Relaxed structures from a DFT study of these cases:
- Si2Cl6 adsorbed on a full inhibitor layer of (dimethylamino)trimethylsilane (bound by SiMe3(NMe2) + H* → SiC3H9* + C2H7N; 2.8 per nm²) on amorphous SiO2 with 4.1 OH per nm²
- the reaction O-[C3H9Si]* + Si2Cl6 → O-Si(SiCl3)Cl2* + [C3H9Si]Cl at a full inhibitor layer of (dimethylamino)trimethylsilane (bound by SiMe3(NMe2) + H* → SiC3H9* + C2H7N; 2.8 per nm²) on amorphous SiO2 with 4.1 OH per nm²
- the reaction O-H* + Si2Cl6 → O-Si(SiCl3)Cl2* + HCl at a full inhibitor layer of (dimethylamino)trimethylsilane (bound by SiMe3(NMe2) + H* → SiC3H9* + C2H7N; 2.8 per nm²) on amorphous SiO2 with 4.1 OH per nm²
- Si2Cl6 adsorbed on a full inhibitor layer of (dimethylamino)trimethylsilane (bound by SiMe3(NMe2) + H* → SiC3H9* + C2H7N; 2.8 per nm²), less one molecule per cell, on amorphous SiO2 with 4.1 OH per nm²
- the reaction O-H* + Si2Cl6 → O-Si(SiCl3)Cl2* + HCl at a full inhibitor layer of (dimethylamino)trimethylsilane (bound by SiMe3(NMe2) + H* → SiC3H9* + C2H7N; 2.8 per nm²), less one molecule per cell, on amorphous SiO2 with 4.1 OH per nm²
- the reaction O-[C3H9Si]* + Si2Cl6 → O-Si(SiCl3)Cl2* + [C3H9Si]Cl at a full inhibitor layer of (dimethylamino)trimethylsilane (bound by SiMe3(NMe2) + H* → SiC3H9* + C2H7N; 2.8 per nm²), less one molecule per cell, on amorphous SiO2 with 4.1 OH per nm²

They can include metastable forms and reference structures, such as a clean host or a free molecule. Learned potentials proposed many of the starting structures, and made any amorphous part.

A slab (C12Cl6H44O60Si35), relaxed in r2SCAN+rVV10 with the first 34 atoms held:
157
Lattice="12.0481 0 0 -0.1842 12.0409 0 0 0 32.5" pbc="T T F"
H 6.495 8.504 6
H 1.397 2.37 6.221
H 5.891 4.253 6.189
H 11.44 11.547 6.236
O 0.269 11.591 6.618
O 0.771 2.226 6.933
O 8.161 3.645 7.092
H 10.633 4.226 7.212
Si 6.606 3.958 7.436
Si 6.571 8.685 7.449
Si 0.771 0.764 7.654
O 7.192 10.182 7.744
H 2.94 4.14 7.884
Si 9.444 3.98 8.027
O 5.941 2.668 8.148
O 7.549 7.546 8.092
O 5.076 8.57 8.086
O 2.237 0.405 8.21
O 6.488 5.182 8.481
O 9.145 0.083 8.704
O 11.695 0.874 8.784
O 9.067 5.368 8.81
O 3.884 10.753 8.875
O 9.703 2.679 8.951
Si 7.654 6.183 8.968
Si 7.948 10.878 9.001
Si 3.326 0.06 9.347
Si 10.2 1.178 9.301
Si 4.285 9.267 9.312
O 8.806 9.659 9.647
O 2.968 8.441 9.835
O 6.863 11.426 10.101
O 5.329 9.28 10.562
O 2.308 11.819 10.685
Si 3.007 4.298 9.327
O 3.022 5.894 9.454
O 4.471 1.162 9.662
Si 5.355 2.518 9.656
O 4.37 3.742 9.989
O 1.793 3.599 10.145
O 7.299 6.456 10.516
Si 2.852 7.018 10.571
O 6.546 2.646 10.752
O 10.334 1.102 10.91
Si 9.209 9.495 11.216
O 1.407 6.765 11.269
O 10.68 10.047 11.523
O 11.747 3.258 11.575
O 4.139 7.03 11.576
Si 1.315 3.31 11.67
O 9.02 7.975 11.702
Si 7.107 11.487 11.718
O 9.043 3.187 11.76
Si 10.45 2.368 11.933
Si 7.689 7.082 11.94
Si 4.981 8.393 11.91
Si 7.596 2.474 11.967
Si 1.999 0.289 12.131
O 7.893 0.89 12.072
O 8.192 10.376 12.097
O 1.992 1.923 12.208
O 0.308 11.852 12.385
O 6.421 7.96 12.522
O 1.741 4.566 12.637
Si 1.188 6.102 12.744
Si 11.378 10.662 12.847
O 5.899 11.236 12.771
O 4.011 9.247 12.869
O 8.019 5.966 13.042
O 2.743 11.601 13.247
O 10.679 1.873 13.444
O 7.038 2.894 13.431
O 11.743 6.063 13.377
O 0.198 9.413 13.411
O 1.943 7.205 13.681
Si 3.366 10.27 13.943
O 10.32 11.338 13.9
Si 1.14 8.476 14.346
Si 5.911 11.351 14.415
Si 10.168 0.787 14.528
Si 8.354 6.171 14.627
H 4.125 3.282 14.736
O 6.039 0.875 14.796
O 8.615 1.174 14.819
Si 7.211 1.981 14.776
H 4.907 4.867 14.792
O 9.747 6.999 14.763
H 6.691 7.647 14.751
H 1.777 1.309 14.892
Si 11.274 6.503 14.893
O 2.306 9.461 14.86
O 4.519 10.738 14.953
O 7.12 10.576 15.127
O 7.135 7.002 15.312
C 4.417 4.101 15.399
O 8.64 4.803 15.395
O 0.133 7.779 15.403
H 1.138 2.772 15.635
H 7.946 4.198 15.714
C 1.53 1.774 15.849
H 3.498 4.535 15.805
O 10.898 0.929 15.945
O 11.493 5.301 15.928
H 0.227 10.505 15.864
O 6.949 2.93 16.064
H 9.298 8.692 16.258
H 9.935 10.329 16.315
H 2.464 1.883 16.401
Si 7.525 10.351 16.742
Si 0.279 0.75 16.768
Si 5.533 3.529 16.771
C 9.228 9.643 16.783
C 0.525 10.987 16.792
H 1.596 10.83 16.923
H 6.238 8.248 17.111
H 4.54 1.289 17.22
H 10.129 2.968 17.335
H 6.546 5.73 17.307
H 8.511 0.599 17.36
H 5.246 9.687 17.386
C 6.24 9.256 17.525
H 6.76 0.465 17.559
Si 11.342 5.139 17.579
H 0.004 10.473 17.601
H 1.407 3.826 17.727
C 7.52 11.972 17.666
C 4.753 2.188 17.802
H 9.071 4.285 17.829
H 9.549 9.49 17.817
C 6.055 4.933 17.868
C 10.06 3.85 17.974
H 1.681 5.546 17.998
H 9.777 7.012 17.953
H 11.444 7.584 18.062
Cl 2.604 8.203 18.056
H 3.811 2.552 18.223
C 1.001 4.717 18.207
C 10.777 6.756 18.31
H 5.175 5.367 18.35
C 0.063 1.249 18.548
H 5.399 1.911 18.638
H 6.427 9.182 18.599
H 0 2.317 18.727
H 6.73 4.592 18.656
H 7.649 11.757 18.732
H 11.211 0.781 18.957
H 10.136 3.526 19.015
H 0.916 0.86 19.113
H 1.004 4.552 19.288
H 10.724 6.677 19.399
Cl 3.448 11.087 19.481
Si 2.999 9.129 19.817
Cl 11.566 9.863 20.425
Cl 4.551 8.207 20.758
Si 1.16 8.983 21.24
Cl 0.776 7.015 21.6
Cl 1.619 9.914 22.99

A slab (C12Cl6H44O60Si35), relaxed in r2SCAN+rVV10 with the first 34 atoms held:
157
Lattice="12.0481 0 0 -0.1842 12.0409 0 0 0 32.5" pbc="T T F"
H 6.495 8.504 6
H 1.397 2.37 6.221
H 5.891 4.253 6.189
H 11.44 11.547 6.236
O 0.269 11.591 6.618
O 0.771 2.226 6.933
O 8.161 3.645 7.092
H 10.633 4.226 7.212
Si 6.606 3.958 7.436
Si 6.571 8.685 7.449
Si 0.771 0.764 7.654
O 7.192 10.182 7.744
H 2.94 4.14 7.884
Si 9.444 3.98 8.027
O 5.941 2.668 8.148
O 7.549 7.546 8.092
O 5.076 8.57 8.086
O 2.237 0.405 8.21
O 6.488 5.182 8.481
O 9.145 0.083 8.704
O 11.695 0.874 8.784
O 9.067 5.368 8.81
O 3.884 10.753 8.875
O 9.703 2.679 8.951
Si 7.654 6.183 8.968
Si 7.948 10.878 9.001
Si 3.326 0.06 9.347
Si 10.2 1.178 9.301
Si 4.285 9.267 9.312
O 8.806 9.659 9.647
O 2.968 8.441 9.835
O 6.863 11.426 10.101
O 5.329 9.28 10.562
O 2.308 11.819 10.685
Si 3.007 4.297 9.328
O 3.021 5.894 9.453
O 4.471 1.162 9.663
Si 5.356 2.517 9.657
O 4.372 3.742 9.99
O 1.794 3.599 10.149
O 7.297 6.457 10.515
Si 2.854 7.017 10.57
O 6.545 2.643 10.757
O 10.334 1.101 10.91
Si 9.208 9.492 11.215
O 1.41 6.766 11.271
O 10.68 10.045 11.516
O 11.747 3.255 11.58
O 4.143 7.028 11.573
Si 1.316 3.31 11.673
O 9.019 7.972 11.704
Si 7.107 11.483 11.718
O 9.044 3.182 11.769
Si 10.452 2.362 11.937
Si 7.687 7.08 11.94
Si 4.981 8.392 11.91
Si 7.596 2.469 11.973
Si 2 0.29 12.13
O 7.893 0.885 12.075
O 8.192 10.372 12.097
O 1.993 1.923 12.213
O 0.308 11.852 12.383
O 6.421 7.961 12.523
O 1.74 4.566 12.64
Si 1.189 6.103 12.745
Si 11.381 10.657 12.84
O 5.898 11.231 12.77
O 4.007 9.241 12.871
O 8.009 5.958 13.039
O 2.745 11.599 13.241
O 10.685 1.861 13.447
O 7.041 2.883 13.44
O 11.741 6.069 13.367
O 0.204 9.408 13.395
O 1.943 7.202 13.689
Si 3.363 10.268 13.941
O 10.326 11.323 13.899
Si 1.137 8.476 14.343
Si 5.913 11.339 14.413
Si 10.177 0.773 14.53
Si 8.345 6.161 14.625
O 6.05 0.861 14.803
O 8.625 1.162 14.824
Si 7.221 1.967 14.783
H 4.108 3.178 14.782
H 4.87 4.774 14.791
O 9.737 6.99 14.755
H 6.687 7.641 14.75
Si 11.266 6.506 14.884
O 2.296 9.471 14.862
H 1.864 1.055 14.957
O 4.516 10.735 14.951
O 7.118 10.553 15.121
O 7.126 6.991 15.311
C 4.396 4.016 15.422
O 8.633 4.795 15.395
O 0.12 7.786 15.393
H 1.266 2.58 15.606
H 7.942 4.191 15.722
H 3.477 4.449 15.829
O 10.912 0.906 15.946
C 1.599 1.575 15.88
O 11.497 5.306 15.916
H 0.098 10.372 15.943
O 6.96 2.911 16.075
H 9.884 10.094 16.211
H 9.154 8.511 16.421
H 2.514 1.665 16.467
Si 7.501 10.318 16.742
Si 0.268 0.65 16.792
Si 5.539 3.488 16.79
C 9.166 9.528 16.806
C 0.413 10.867 16.861
H 1.476 10.662 17.002
H 6.158 8.259 17.132
H 4.604 1.233 17.284
H 6.483 5.73 17.285
H 5.184 9.723 17.325
H 8.592 0.527 17.358
H 10.167 2.97 17.357
H 6.835 0.483 17.537
C 6.164 9.281 17.512
H 1.448 3.736 17.587
Si 11.423 5.118 17.568
H -0.139 10.401 17.679
C 7.564 11.942 17.657
C 4.8 2.146 17.849
H 9.136 4.313 17.838
H 9.531 9.503 17.837
C 6.04 4.917 17.863
H 1.789 5.441 17.885
C 10.117 3.86 17.986
H 11.587 7.561 18.037
Cl 2.673 8.142 18.011
C 1.093 4.628 18.105
H 9.917 6.993 18.147
H 3.853 2.497 18.27
H 5.158 5.318 18.371
C 10.956 6.734 18.368
C 0.064 1.195 18.559
H 6.75 4.606 18.633
H 6.309 9.239 18.595
H 5.459 1.899 18.684
H 0.058 2.27 18.714
H 7.67 11.724 18.724
H 11.186 0.784 18.972
H 10.191 3.548 19.031
H 0.894 0.774 19.136
H 1.14 4.437 19.18
H 11.049 6.653 19.455
Cl 3.511 10.97 19.562
Si 2.637 9.143 19.778
Cl 0.718 9.401 20.409
Cl 5.677 7.549 20.904
Si 3.724 7.851 21.383
Cl 2.774 6.05 21.46
Cl 3.6 8.773 23.191

A slab (C12H44O60Si33), relaxed in r2SCAN+rVV10 with the first 34 atoms held:
149
Lattice="12.0481 0 0 -0.1842 12.0409 0 0 0 27.5" pbc="T T F"
H 6.495 8.504 6
H 1.397 2.37 6.221
H 5.891 4.253 6.189
H 11.44 11.547 6.235
O 0.269 11.591 6.618
O 0.771 2.226 6.933
O 8.161 3.645 7.092
H 10.633 4.226 7.212
Si 6.606 3.958 7.436
Si 6.571 8.685 7.449
Si 0.771 0.764 7.654
O 7.192 10.182 7.743
H 2.94 4.14 7.884
Si 9.444 3.98 8.027
O 5.941 2.668 8.148
O 7.549 7.546 8.092
O 5.076 8.57 8.086
O 2.237 0.405 8.21
O 6.488 5.182 8.481
O 9.145 0.083 8.704
O 11.695 0.874 8.784
O 9.067 5.368 8.81
O 3.884 10.753 8.875
O 9.703 2.679 8.951
Si 7.654 6.183 8.968
Si 7.948 10.878 9
Si 3.326 0.06 9.347
Si 10.2 1.178 9.301
Si 4.285 9.267 9.312
O 8.806 9.659 9.647
O 2.968 8.441 9.835
O 6.863 11.426 10.101
O 5.329 9.28 10.562
O 2.308 11.819 10.685
Si 3.012 4.305 9.33
O 3.007 5.898 9.482
O 4.466 1.166 9.66
Si 5.356 2.516 9.658
O 4.378 3.748 9.989
O 1.797 3.604 10.146
O 7.325 6.459 10.521
Si 2.843 7.03 10.593
O 6.541 2.623 10.766
O 10.351 1.097 10.905
Si 9.194 9.489 11.218
O 1.401 6.785 11.312
O 10.67 10.052 11.479
O 11.751 3.283 11.575
O 4.123 7.048 11.602
O 9.049 3.192 11.725
Si 1.325 3.329 11.672
O 9.031 7.973 11.73
Si 7.108 11.499 11.712
Si 10.456 2.375 11.897
Si 4.994 8.398 11.926
Si 7.608 2.463 11.97
Si 7.701 7.071 11.964
Si 1.995 0.31 12.123
O 7.942 0.884 12.075
O 8.162 10.359 12.093
O 1.996 1.943 12.212
O 0.289 11.897 12.341
O 6.427 7.934 12.52
O 1.754 4.581 12.645
O 5.861 11.318 12.727
Si 1.204 6.115 12.788
Si 11.373 10.69 12.785
O 4.032 9.271 12.89
O 8.065 5.921 13.019
O 2.722 11.623 13.245
O 0.229 9.465 13.344
O 10.665 1.918 13.427
O 7.081 2.885 13.441
O 11.781 6.016 13.482
O 1.924 7.245 13.726
O 10.276 11.348 13.799
Si 3.373 10.308 13.944
H 10.07 3.85 14.171
Si 1.129 8.551 14.332
Si 5.918 11.393 14.373
Si 10.209 0.777 14.493
Si 8.641 5.631 14.505
H 4.096 2.929 14.685
O 9.311 4.16 14.671
O 6.138 0.894 14.819
Si 7.295 2.027 14.823
H 4.701 4.588 14.784
O 8.695 1.197 14.917
O 9.742 6.783 14.872
O 2.292 9.526 14.872
O 4.516 10.821 14.944
Si 11.332 6.528 14.987
O 7.125 10.537 14.973
C 4.277 3.765 15.366
O 0.063 7.918 15.375
O 7.458 5.668 15.596
O 11.137 0.834 15.78
H 3.307 4.094 15.75
H 9.572 8.894 15.925
H 7.309 4.781 15.962
O 6.942 2.964 16.1
O 11.709 5.458 16.125
H 6.564 7.726 16.159
H 9.819 10.596 16.303
Si 7.453 10.018 16.524
H 1.49 11.111 16.545
H 1.958 1.846 16.552
C 9.271 9.699 16.594
H 0.647 2.995 16.797
Si 5.412 3.288 16.761
C 6.406 8.528 16.88
H 5.348 8.807 16.862
H 0.025 10.257 17.041
H 4.555 0.971 17.075
Si 11.953 0.679 17.2
C 1.113 2.095 17.2
C 0.661 11.119 17.253
H 7.655 0.277 17.496
H 5.819 5.652 17.468
H 9.577 9.437 17.608
C 4.774 1.829 17.713
C 7.008 11.359 17.737
H 10.048 3.851 17.79
Si 11.785 5.592 17.791
H 5.928 11.5 17.777
H 2.05 4.7 17.852
H 2.038 6.466 17.889
H 6.629 8.124 17.872
H 11.505 8.065 17.949
C 5.653 4.693 17.959
H 9.951 7.223 18.031
H 3.85 2.123 18.216
H 1.508 2.322 18.192
C 1.537 5.569 18.265
C 10.998 7.183 18.343
H 1.086 10.977 18.252
H 5.484 1.52 18.482
H 9.944 1.461 18.452
C 10.79 4.194 18.518
C 10.703 0.689 18.582
H 6.497 4.501 18.628
H 4.757 4.786 18.578
H 10.01 11.763 18.614
H 7.337 11.075 18.742
H 11.396 3.338 18.806
H 10.251 4.535 19.405
H 1.66 5.55 19.352
H 11.018 7.236 19.435
H 11.178 0.843 19.554

A slab (C12Cl6H44O60Si35), relaxed in r2SCAN+rVV10 with the first 34 atoms held:
157
Lattice="12.0481 0 0 -0.1842 12.0409 0 0 0 32.5" pbc="T T F"
H 6.495 8.504 6
H 1.397 2.37 6.221
H 5.891 4.253 6.189
H 11.44 11.547 6.236
O 0.269 11.591 6.618
O 0.771 2.226 6.933
O 8.161 3.645 7.092
H 10.633 4.226 7.212
Si 6.606 3.958 7.436
Si 6.571 8.685 7.449
Si 0.771 0.764 7.654
O 7.192 10.182 7.744
H 2.94 4.14 7.884
Si 9.444 3.98 8.027
O 5.941 2.668 8.148
O 7.549 7.546 8.092
O 5.076 8.57 8.086
O 2.237 0.405 8.21
O 6.488 5.182 8.481
O 9.145 0.083 8.704
O 11.695 0.874 8.784
O 9.067 5.368 8.81
O 3.884 10.753 8.875
O 9.703 2.679 8.951
Si 7.654 6.183 8.968
Si 7.948 10.878 9.001
Si 3.326 0.06 9.347
Si 10.2 1.178 9.301
Si 4.285 9.267 9.312
O 8.806 9.659 9.647
O 2.968 8.441 9.835
O 6.863 11.426 10.101
O 5.329 9.28 10.562
O 2.308 11.819 10.685
Si 3.025 4.314 9.33
O 3.037 5.906 9.479
Si 5.358 2.509 9.648
O 4.47 1.161 9.661
O 4.383 3.738 9.998
O 1.795 3.64 10.139
O 7.368 6.428 10.56
Si 2.842 7.031 10.593
O 6.595 2.605 10.695
O 10.358 1.091 10.903
Si 9.202 9.487 11.221
O 1.394 6.785 11.299
O 10.655 10.094 11.5
O 11.762 3.286 11.571
O 4.116 7.054 11.61
Si 1.332 3.355 11.665
O 9.04 7.97 11.743
Si 7.111 11.471 11.706
O 9.092 3.17 11.767
Si 10.511 2.338 11.927
Si 7.635 2.422 11.909
Si 4.967 8.418 11.926
Si 7.685 7.108 12.005
Si 1.989 0.331 12.113
O 7.96 0.853 12.051
O 8.16 10.337 12.099
O 1.997 1.96 12.171
O 0.28 11.937 12.342
O 6.408 7.986 12.508
O 1.758 4.606 12.643
O 5.864 11.267 12.707
Si 1.205 6.144 12.792
Si 11.363 10.735 12.808
O 3.988 9.293 12.864
O 7.958 6.096 13.237
O 2.726 11.66 13.239
H 4.481 2.665 13.35
O 7.058 2.881 13.331
O 0.258 9.512 13.301
O 10.728 1.867 13.439
H 9.313 3.956 13.456
O 11.809 6.047 13.529
O 1.935 7.296 13.699
H 5.729 5.372 13.818
Si 3.368 10.341 13.933
O 10.297 11.37 13.876
H 3.089 3.178 14.291
H 4.079 5.604 14.345
Si 1.141 8.605 14.306
C 4.063 2.689 14.358
O 9.362 4.23 14.382
Si 5.947 11.341 14.35
Si 10.188 0.818 14.555
Si 8.695 5.68 14.618
H 3.903 1.669 14.692
Si 7.231 2.061 14.748
C 5.093 5.401 14.702
O 6.193 0.835 14.757
O 8.671 1.321 14.892
O 2.289 9.58 14.871
O 4.534 10.805 14.926
O 9.836 6.755 15.027
O 7.138 10.48 14.981
Si 11.435 6.555 15.061
H 5.401 6.236 15.329
O 0.068 8.014 15.35
H 1.883 0.957 15.38
Si 5.062 3.732 15.527
O 6.616 3.099 15.824
O 10.96 0.88 15.942
O 7.761 5.593 15.965
H 1.388 2.501 16.065
H 2.929 6.205 16.091
O -0.059 5.62 16.244
C 1.605 1.459 16.311
H 6.66 7.737 16.318
H 9.56 9.109 16.282
H -0.043 10.261 16.285
H 5.251 8.76 16.55
Si 7.309 10.106 16.606
H 9.614 10.839 16.641
H 2.447 7.762 16.772
H 3.106 3.998 16.897
C 6.276 8.58 16.894
C 9.12 9.899 16.893
Si 0.133 0.591 17.025
H 2.476 1.428 16.966
C 2.536 6.693 16.981
C 4.145 3.769 17.133
C 0.293 10.81 17.164
H 1.361 10.621 17.294
Cl 9.609 3.702 17.432
H 5.628 11.761 17.446
H 7.452 0.38 17.49
Si 8.222 5.195 17.475
H 4.168 2.8 17.63
Si 0.892 6.033 17.578
C 6.674 11.517 17.647
H 4.483 4.525 17.838
H 3.279 6.582 17.776
H 6.265 8.28 17.945
H 9.339 9.687 17.942
H 11.723 8.154 18.039
H 11.822 10.382 18.022
H 1.278 3.601 18.077
Cl 9.026 6.901 18.274
H 4.252 9.174 18.261
C 1.04 4.509 18.629
C 0.168 7.385 18.633
C 11.632 1.18 18.698
H 6.75 11.256 18.707
H 11.473 2.253 18.771
H 10.697 0.681 18.969
H 0.098 4.347 19.157
H 0.999 7.867 19.158
Cl 3.584 9.686 19.231
H 0.332 0.9 19.445
Cl 6.313 2.624 19.373
Si 6.974 4.544 19.357
H 1.82 4.655 19.382
H 11.515 7.013 19.379
Cl 5.481 5.861 19.845
Cl 8.368 4.656 20.849

A slab (C12Cl5H43O60Si35), relaxed in r2SCAN+rVV10 with the first 34 atoms held:
155
Lattice="12.0481 0 0 -0.1842 12.0409 0 0 0 32.5" pbc="T T F"
H 6.495 8.504 6
H 1.397 2.37 6.221
H 5.891 4.253 6.189
H 11.44 11.547 6.236
O 0.269 11.591 6.618
O 0.771 2.226 6.933
O 8.161 3.645 7.092
H 10.633 4.226 7.212
Si 6.606 3.958 7.436
Si 6.571 8.685 7.449
Si 0.771 0.764 7.654
O 7.192 10.182 7.744
H 2.94 4.14 7.884
Si 9.444 3.98 8.027
O 5.941 2.668 8.148
O 7.549 7.546 8.092
O 5.076 8.57 8.086
O 2.237 0.405 8.21
O 6.488 5.182 8.481
O 9.145 0.083 8.704
O 11.695 0.874 8.784
O 9.067 5.368 8.81
O 3.884 10.753 8.875
O 9.703 2.679 8.951
Si 7.654 6.183 8.968
Si 7.948 10.878 9.001
Si 3.326 0.06 9.347
Si 10.2 1.178 9.301
Si 4.285 9.267 9.312
O 8.806 9.659 9.647
O 2.968 8.441 9.835
O 6.863 11.426 10.101
O 5.329 9.28 10.562
O 2.308 11.819 10.685
Si 3.026 4.314 9.33
O 3.038 5.907 9.479
Si 5.359 2.508 9.648
O 4.471 1.16 9.661
O 4.384 3.738 9.998
O 1.795 3.641 10.139
O 7.368 6.428 10.56
Si 2.843 7.032 10.593
O 6.595 2.605 10.695
O 10.359 1.092 10.903
Si 9.204 9.486 11.22
O 1.395 6.784 11.299
O 10.658 10.093 11.494
O 11.762 3.287 11.571
O 4.117 7.054 11.61
Si 1.332 3.355 11.665
O 9.04 7.97 11.742
Si 7.112 11.469 11.707
O 9.092 3.168 11.769
Si 10.512 2.338 11.927
Si 7.634 2.421 11.91
Si 4.966 8.42 11.927
O 7.961 0.852 12.05
Si 7.685 7.109 12.005
Si 1.99 0.331 12.113
O 8.163 10.337 12.098
O 1.998 1.961 12.171
O 0.281 11.936 12.34
O 6.408 7.988 12.507
O 1.759 4.606 12.644
O 5.869 11.262 12.712
Si 1.206 6.144 12.792
Si 11.365 10.733 12.802
O 3.987 9.295 12.864
O 7.956 6.098 13.237
O 2.727 11.663 13.239
O 7.055 2.877 13.332
O 0.257 9.508 13.295
O 10.734 1.866 13.439
H 4.477 2.661 13.362
H 9.309 3.959 13.452
O 11.809 6.049 13.528
O 1.937 7.295 13.699
H 5.733 5.363 13.821
Si 3.369 10.343 13.934
O 10.298 11.368 13.869
H 3.088 3.17 14.309
H 4.083 5.596 14.346
Si 1.141 8.605 14.302
C 4.063 2.684 14.372
O 9.36 4.233 14.379
Si 5.951 11.332 14.357
Si 10.191 0.814 14.55
Si 8.693 5.682 14.617
H 3.909 1.663 14.707
Si 7.233 2.055 14.748
C 5.096 5.396 14.705
O 6.2 0.827 14.762
O 8.676 1.32 14.889
O 2.285 9.584 14.869
O 4.533 10.807 14.927
O 9.836 6.757 15.026
O 7.136 10.465 14.988
Si 11.435 6.559 15.058
H 5.404 6.235 15.328
O 0.069 8.017 15.349
H 1.885 0.981 15.403
Si 5.068 3.729 15.534
O 6.622 3.095 15.825
O 10.961 0.865 15.939
O 7.764 5.596 15.968
H 1.353 2.525 16.06
H 2.931 6.186 16.086
O -0.059 5.624 16.243
C 1.589 1.491 16.324
H 9.558 9.057 16.26
H 0.003 10.261 16.318
H 6.583 7.762 16.375
Si 7.33 10.103 16.616
H 9.654 10.792 16.579
H 5.227 8.837 16.744
H 2.467 7.749 16.757
H 3.122 3.993 16.924
C 9.147 9.868 16.863
Si 0.127 0.604 17.033
H 2.456 1.49 16.986
C 2.543 6.681 16.974
C 6.272 8.617 16.977
C 4.164 3.768 17.148
C 0.322 10.829 17.191
H 1.394 10.664 17.324
Cl 9.622 3.699 17.412
H 7.554 0.399 17.458
Si 8.233 5.19 17.472
H 5.716 11.815 17.466
H 4.197 2.801 17.649
Si 0.898 6.033 17.572
C 6.761 11.552 17.645
H 4.507 4.528 17.847
H 3.291 6.571 17.765
H 9.384 9.673 17.911
H 11.74 8.163 18.036
H 6.333 8.327 18.028
H 1.269 3.6 18.079
H 11.854 10.401 18.052
Cl 9.038 6.888 18.284
C 1.034 4.51 18.628
C 0.18 7.39 18.63
C 11.602 1.187 18.702
H 6.862 11.307 18.707
H 11.442 2.259 18.779
H 10.663 0.686 18.955
H 0.089 4.353 19.153
H 1.012 7.865 19.16
Cl 6.36 2.582 19.355
Si 7.009 4.507 19.36
H 1.813 4.654 19.383
H 11.524 7.021 19.374
H 0.29 0.902 19.459
Cl 5.514 5.799 19.897
Cl 8.424 4.601 20.836

A slab (C12H44O60Si33), relaxed in r2SCAN+rVV10 with the first 34 atoms held:
149
Lattice="12.0481 0 0 -0.1842 12.0409 0 0 0 27.5" pbc="T T F"
H 6.495 8.504 6
H 1.397 2.37 6.221
H 5.891 4.253 6.189
H 11.44 11.547 6.235
O 0.269 11.591 6.618
O 0.771 2.226 6.933
O 8.161 3.645 7.092
H 10.633 4.226 7.212
Si 6.606 3.958 7.436
Si 6.571 8.685 7.449
Si 0.771 0.764 7.654
O 7.192 10.182 7.743
H 2.94 4.14 7.884
Si 9.444 3.98 8.027
O 5.941 2.668 8.148
O 7.549 7.546 8.092
O 5.076 8.57 8.086
O 2.237 0.405 8.21
O 6.488 5.182 8.481
O 9.145 0.083 8.704
O 11.695 0.874 8.784
O 9.067 5.368 8.81
O 3.884 10.753 8.875
O 9.703 2.679 8.951
Si 7.654 6.183 8.968
Si 7.948 10.878 9
Si 3.326 0.06 9.347
Si 10.2 1.178 9.301
Si 4.285 9.267 9.312
O 8.806 9.659 9.647
O 2.968 8.441 9.835
O 6.863 11.426 10.101
O 5.329 9.28 10.562
O 2.308 11.819 10.685
Si 3.023 4.308 9.327
O 3.074 5.902 9.463
O 4.474 1.155 9.657
Si 5.362 2.506 9.665
O 4.374 3.728 9.994
O 1.787 3.652 10.146
O 7.289 6.465 10.512
Si 2.877 7.025 10.574
O 6.515 2.6 10.811
O 10.331 1.095 10.902
Si 9.195 9.45 11.209
O 1.427 6.791 11.257
O 11.707 3.3 11.527
O 10.675 9.998 11.459
O 4.13 7.057 11.613
O 9.016 3.152 11.738
Si 1.273 3.348 11.653
O 9.01 7.937 11.728
Si 7.11 11.45 11.724
Si 10.442 2.371 11.909
Si 4.975 8.423 11.936
Si 7.594 2.415 12.006
Si 7.66 7.063 11.96
Si 1.953 0.326 12.097
O 7.92 0.837 12.094
O 8.19 10.334 12.098
O 1.944 1.957 12.185
O 0.256 11.881 12.261
O 6.412 7.961 12.523
O 1.673 4.591 12.652
Si 1.168 6.143 12.719
Si 11.404 10.645 12.741
O 5.912 11.199 12.791
O 3.985 9.293 12.884
O 7.952 5.885 13.008
O 0.308 9.43 13.236
O 2.648 11.642 13.244
O 11.685 6.201 13.251
O 10.757 1.833 13.387
O 7.113 2.778 13.516
O 1.911 7.199 13.73
O 10.37 11.263 13.843
Si 3.305 10.333 13.932
Si 1.123 8.526 14.295
O 9.449 4.165 14.379
Si 8.631 5.575 14.442
Si 5.922 11.225 14.442
Si 10.35 0.725 14.482
Si 11.266 6.574 14.795
O 9.674 6.783 14.797
O 6.321 0.7 14.91
O 8.838 1.106 14.935
Si 7.415 1.88 14.86
H 4.119 3.217 14.895
H 10.241 4.1 14.926
H 5.167 4.643 14.945
H 5.616 7.317 14.939
O 2.249 9.52 14.878
O 4.421 10.877 14.935
O 6.89 10.157 15.157
O -0.01 7.928 15.297
C 4.571 3.962 15.556
O 7.517 5.501 15.605
H 4.273 8.227 15.662
O 11.325 0.866 15.751
O 11.7 5.358 15.76
C 5.271 7.825 15.841
H 7.44 4.586 15.923
H 3.767 4.551 16.002
O 7.114 2.807 16.159
H 1.999 3.453 16.404
H 8.799 8.237 16.391
Si 6.47 9.125 16.427
H 10.832 9.851 16.415
H 5.185 7.059 16.617
H 0.436 2.733 16.735
H 2.378 6.509 16.679
H 4.512 0.948 16.814
H 1.499 11.125 16.767
Si 5.623 3.17 16.874
H 9.376 10.71 16.905
C 1.168 3.449 17.111
C 7.996 8.321 17.119
Si 11.53 0.105 17.217
Si 0.395 5.127 17.237
C 10.426 10.54 17.158
H 1.878 0.744 17.328
H 7.747 7.309 17.441
C 1.688 6.437 17.525
H 4.737 10.566 17.524
C 1.118 11.87 17.47
C 4.828 1.652 17.584
H 1.25 7.424 17.684
C 5.698 10.129 17.798
H 6.457 5.286 17.896
H 8.369 8.875 17.981
H 1.54 3.09 18.073
H 10.453 10.034 18.127
H 6.367 10.935 18.112
H 3.943 1.949 18.155
H 5.497 1.129 18.27
H 9.738 1.425 18.263
C 6.026 4.351 18.257
H 10.309 4.479 18.303
H 2.282 6.187 18.409
C 10.769 1.182 18.537
C 11.096 5.206 18.518
H 10.636 6.198 18.529
H 1.318 11.501 18.48
H 11.304 2.119 18.692
H 5.541 9.481 18.666
H 5.117 4.593 18.814
H 6.732 3.899 18.958
H 10.74 0.651 19.492
H 11.474 5.002 19.524
